Relaxed structures: I4/mmm Ba2PbO4(001) on Fm-3m ZrO2(111)

3 cells of Ba2PbO4(001) on 5 of ZrO2(111), with [1-10] along [1-21]; the film is strained by +2.1% and −1.8% in the plane and +0.1% along its normal. The learned potential PET-MAD placed the film on the substrate, for up to three pairs of terminations. DFT then relaxed up to 6 Å on each side of the interface, with the rest of the substrate held and the rest of the film rigid, and the same atoms of each slab alone.

The interface (18 Ba, 106 O, 9 Pb and 35 Zr atoms), relaxed in r2SCAN+rVV10:
168
Lattice="0 6.2226 0 -8.9815 -3.1113 0 0 0 53.76" pbc="T T F"
O -8.979 -1.037 7.292
O -5.386 -1.037 7.292
O -7.182 2.074 7.292
O -3.59 2.074 7.292
O -1.793 5.186 7.292
Zr -7.187 -0.008 8.086
Zr -3.594 -0.008 8.086
Zr -5.391 3.103 8.086
Zr -1.798 3.103 8.086
Zr -0.002 6.214 8.086
O -7.183 -2.076 8.826
O -8.979 1.035 8.826
O -5.387 1.035 8.826
O -1.794 1.035 8.826
O -3.591 4.146 8.826
O -7.184 -0.002 10.233
O -3.592 -0.002 10.233
O -5.388 3.109 10.233
O -1.796 3.109 10.233
O 0.001 6.22 10.233
Zr -7.19 -2.076 10.979
Zr -5.393 1.035 10.979
Zr -1.801 1.035 10.979
Zr -3.597 4.146 10.979
Zr -0.004 4.146 10.979
O -5.388 -1.039 11.708
O -7.184 2.072 11.708
O -3.592 2.072 11.708
O 0.001 2.073 11.708
O -1.796 5.184 11.708
O -7.185 -2.074 13.178
O -5.389 1.037 13.178
O -1.796 1.037 13.178
O -3.593 4.148 13.178
O 0 4.148 13.178
Zr -5.389 -1.037 13.911
Zr -7.185 2.074 13.911
Zr -3.593 2.074 13.911
Zr 0 2.074 13.911
Zr -1.796 5.186 13.911
O -7.185 0 14.645
O -3.593 0 14.645
O 0 0 14.645
O -5.389 3.111 14.645
O -1.796 3.111 14.645
O -5.389 -1.037 16.111
O -7.185 2.074 16.111
O -3.593 2.074 16.111
O 0 2.074 16.111
O -1.796 5.186 16.111
Zr -7.185 0 16.845
Zr -3.593 0 16.845
Zr 0 0 16.845
Zr -5.389 3.111 16.845
Zr -1.796 3.111 16.845
O -7.185 -2.074 17.578
O -5.389 1.037 17.578
O -1.796 1.037 17.578
O -3.593 4.148 17.578
O 0 4.148 17.578
O -7.185 0 19.045
O -3.593 0 19.045
O 0 0 19.045
O -5.389 3.111 19.045
O -1.796 3.111 19.045
Zr -7.185 -2.074 19.778
Zr -5.389 1.037 19.778
Zr -1.796 1.037 19.778
Zr -3.593 4.148 19.778
Zr 0 4.148 19.778
O -5.389 -1.037 20.511
O -7.185 2.074 20.511
O -3.593 2.074 20.511
O 0 2.074 20.511
O -1.796 5.186 20.511
O -8.98 0.95 21.945
O -7.142 -1.998 21.992
O -5.357 1.015 22.014
O -1.839 1.121 21.982
O -3.615 4.115 21.996
Zr -5.373 -1.027 22.683
Zr -0.011 2.037 22.749
Zr -7.259 2.097 22.72
Zr -3.585 2.075 22.698
Zr -1.726 5.179 22.73
O -0.013 6.188 23.163
O -3.479 -0.047 23.457
O -7.23 0.069 23.521
O -5.462 3.108 23.463
O -1.764 3.169 23.547
O -5.335 -0.956 24.829
O -3.635 2.064 24.83
O -0.022 1.856 24.928
O -7.335 2.202 24.978
O -1.658 5.24 25.045
Zr -3.512 -0.005 25.539
Zr -5.437 3.17 25.52
Zr -7.151 0.033 25.589
Zr -1.796 3.057 25.657
Zr -8.938 3.112 26.127
O -3.581 4.134 26.447
O -6.968 -1.877 26.54
O -5.477 1.195 26.458
O -8.955 0.706 26.567
O -2.025 1.095 26.565
O -8.874 3.103 28.042
Ba -8.305 -0.655 28.952
Ba -2.238 -0.616 29.042
O -4.883 -0.355 29.02
Ba -4.926 2.412 28.966
O -2.254 2.704 29.079
O -6.63 -2.181 30.694
O -6.726 1.063 30.779
Pb -5.167 -0.514 31.045
O -0.606 1.04 31.021
O -0.646 4.259 30.965
Pb -8.124 2.612 31.115
Pb -2.164 2.625 31.137
O -3.675 1.087 31.333
O -3.651 4.19 31.354
Ba -8.148 -0.473 32.963
Ba -2.114 -0.478 32.958
Ba -5.203 2.634 32.96
O -5.441 -0.531 33.163
O -8.036 2.618 33.244
O -1.933 2.639 33.245
O -8.144 -0.486 35.522
O -2.156 -0.486 35.522
O -5.15 2.625 35.522
Ba -5.15 -0.485 35.764
Ba -8.144 2.627 35.764
Ba -2.156 2.627 35.764
O -6.647 -2.039 37.684
Pb -8.144 -0.485 37.685
Pb -2.156 -0.485 37.685
O -6.647 1.071 37.685
O -3.653 1.072 37.684
O -0.66 1.071 37.685
Pb -5.15 2.626 37.685
O -3.654 4.182 37.685
O -0.659 4.183 37.684
Ba -5.15 -0.485 39.604
Ba -8.144 2.627 39.604
Ba -2.156 2.627 39.604
O -8.145 -0.486 39.848
O -2.157 -0.486 39.848
O -5.151 2.625 39.848
O -5.149 -0.481 42.147
O -8.143 2.631 42.147
O -2.155 2.631 42.147
Ba -8.15 -0.488 42.381
Ba -2.162 -0.488 42.381
Ba -5.156 2.623 42.381
O -6.651 -2.035 44.315
Pb -5.15 -0.484 44.303
O -6.655 1.066 44.309
O -3.657 1.076 44.315
O -0.667 1.066 44.309
Pb -8.144 2.628 44.303
Pb -2.156 2.628 44.303
O -3.661 4.177 44.309
O -0.663 4.187 44.315
Ba -8.141 -0.488 46.209
Ba -2.153 -0.488 46.209
Ba -5.147 2.623 46.209
O -5.15 -0.485 46.429
O -8.143 2.627 46.429
O -2.156 2.627 46.429

The strained slab of I4/mmm Ba2PbO4(001) alone (18 Ba, 36 O and 9 Pb atoms), relaxed in r2SCAN+rVV10:
63
Lattice="0 6.2226 0 -8.9815 -3.1113 0 0 0 30.72" pbc="T T F"
O -5.138 -0.731 6.615
O -8.123 2.395 6.617
O -2.126 2.933 6.618
Ba -2.119 -0.621 6.831
Ba -8.107 -0.364 6.844
Ba -5.133 2.753 6.843
O -3.63 1.066 8.541
O -0.623 1.075 8.556
Pb -5.116 -0.494 8.728
O -6.625 1.042 8.735
Pb -8.124 2.618 8.732
Pb -2.131 2.612 8.723
O -6.616 -2.07 8.752
O -3.63 4.165 8.881
O -0.635 4.171 8.882
Ba -8.115 -0.54 10.65
Ba -2.131 -0.431 10.656
Ba -5.128 2.561 10.651
O -5.107 -0.37 10.886
O -2.133 2.4 10.876
O -8.131 2.719 10.889
O -8.117 -0.5 13.192
O -2.13 -0.5 13.192
O -5.123 2.611 13.192
Ba -5.123 -0.499 13.434
Ba -8.117 2.613 13.434
Ba -2.13 2.613 13.434
O -6.62 -2.053 15.353
Pb -8.117 -0.5 15.354
Pb -2.13 -0.499 15.354
O -6.62 1.057 15.355
O -3.626 1.058 15.353
O -0.633 1.057 15.355
Pb -5.123 2.612 15.354
O -3.627 4.168 15.355
O -0.632 4.169 15.353
Ba -5.123 -0.499 17.274
Ba -8.117 2.613 17.274
Ba -2.129 2.613 17.274
O -8.118 -0.5 17.518
O -2.13 -0.5 17.518
O -5.124 2.611 17.518
O -5.122 -0.495 19.817
O -8.116 2.616 19.817
O -2.128 2.617 19.817
Ba -8.123 -0.502 20.051
Ba -2.135 -0.502 20.051
Ba -5.129 2.609 20.051
O -6.624 -2.049 21.984
Pb -5.123 -0.498 21.972
O -6.628 1.052 21.979
O -3.63 1.062 21.984
O -0.64 1.052 21.979
Pb -8.117 2.614 21.972
Pb -2.129 2.614 21.972
O -3.634 4.163 21.979
O -0.636 4.173 21.984
Ba -8.114 -0.502 23.879
Ba -2.126 -0.502 23.879
Ba -5.12 2.609 23.879
O -5.123 -0.499 24.099
O -8.117 2.612 24.099
O -2.129 2.612 24.099
